Relaxed structures from a DFT study of a free-standing 1.08 nm thick (111) film of RhSi (P213); 16 atomic layers, unlike faces with the top one Rh-terminated and cut 0.81 Å above the next Si layer

They can include metastable forms, forms that only their symmetry keeps from distorting, and reference structures, such as a clean host or a free molecule. Many lattices were held, and may come from another functional.

A film (16 Rh and 16 Si atoms), relaxed in PBEsol:
32
Lattice="6.6266 0 0 3.3133 5.7388 0 0 0 25.6" pbc="T T F"
Si 0 0 7.672
Rh 5.93 2.287 8.472
Rh 8.307 3.992 8.472
Rh 5.643 5.198 8.472
Si 4.386 0.583 9.103
Si 1.625 1.649 9.103
Si 3.929 3.507 9.103
Rh 0 0 10.104
Si 6.627 3.826 10.206
Rh 2.66 0.387 11.08
Rh 4.961 2.11 11.08
Rh 2.319 3.242 11.08
Si 7.251 1.58 11.909
Si 4.37 4.408 11.909
Si 8.259 5.489 11.909
Rh 6.627 3.826 12.702
Si 3.313 1.913 12.875
Rh 1.645 0.183 13.764
Rh 5.646 1.334 13.764
Rh 2.649 4.223 13.764
Si 7.656 2.527 14.632
Si 4.987 3.583 14.632
Si 7.236 5.367 14.632
Rh 3.313 1.913 15.266
Si 0 0 15.572
Rh 5.854 2.29 16.456
Rh 8.343 3.925 16.456
Rh 5.683 5.263 16.456
Si 4.429 0.472 17.253
Si 1.507 1.667 17.253
Si 4.004 3.6 17.253
Rh 0 0 17.881

A film (16 Rh and 16 Si atoms), relaxed in r2SCAN:
32
Lattice="6.6266 0 0 3.3133 5.7388 0 0 0 25.6" pbc="T T F"
Si 0 0 7.667
Rh 5.914 2.285 8.443
Rh 8.317 3.979 8.443
Rh 5.649 5.213 8.443
Si 4.402 0.568 9.09
Si 1.604 1.643 9.09
Si 3.934 3.528 9.09
Rh 0 0 10.114
Si 6.627 3.826 10.182
Rh 2.674 0.379 11.069
Rh 4.962 2.126 11.069
Rh 2.304 3.234 11.069
Si 7.251 1.581 11.909
Si 4.37 4.407 11.909
Si 8.258 5.489 11.909
Rh 6.627 3.826 12.707
Si 3.313 1.913 12.866
Rh 1.642 0.182 13.77
Rh 5.648 1.331 13.77
Rh 2.65 4.226 13.77
Si 7.653 2.53 14.642
Si 4.992 3.585 14.642
Si 7.236 5.362 14.642
Rh 3.313 1.913 15.256
Si 0 0 15.591
Rh 5.839 2.284 16.474
Rh 8.356 3.914 16.474
Rh 5.685 5.279 16.474
Si 4.438 0.454 17.265
Si 1.487 1.668 17.265
Si 4.015 3.617 17.265
Rh 0 0 17.92
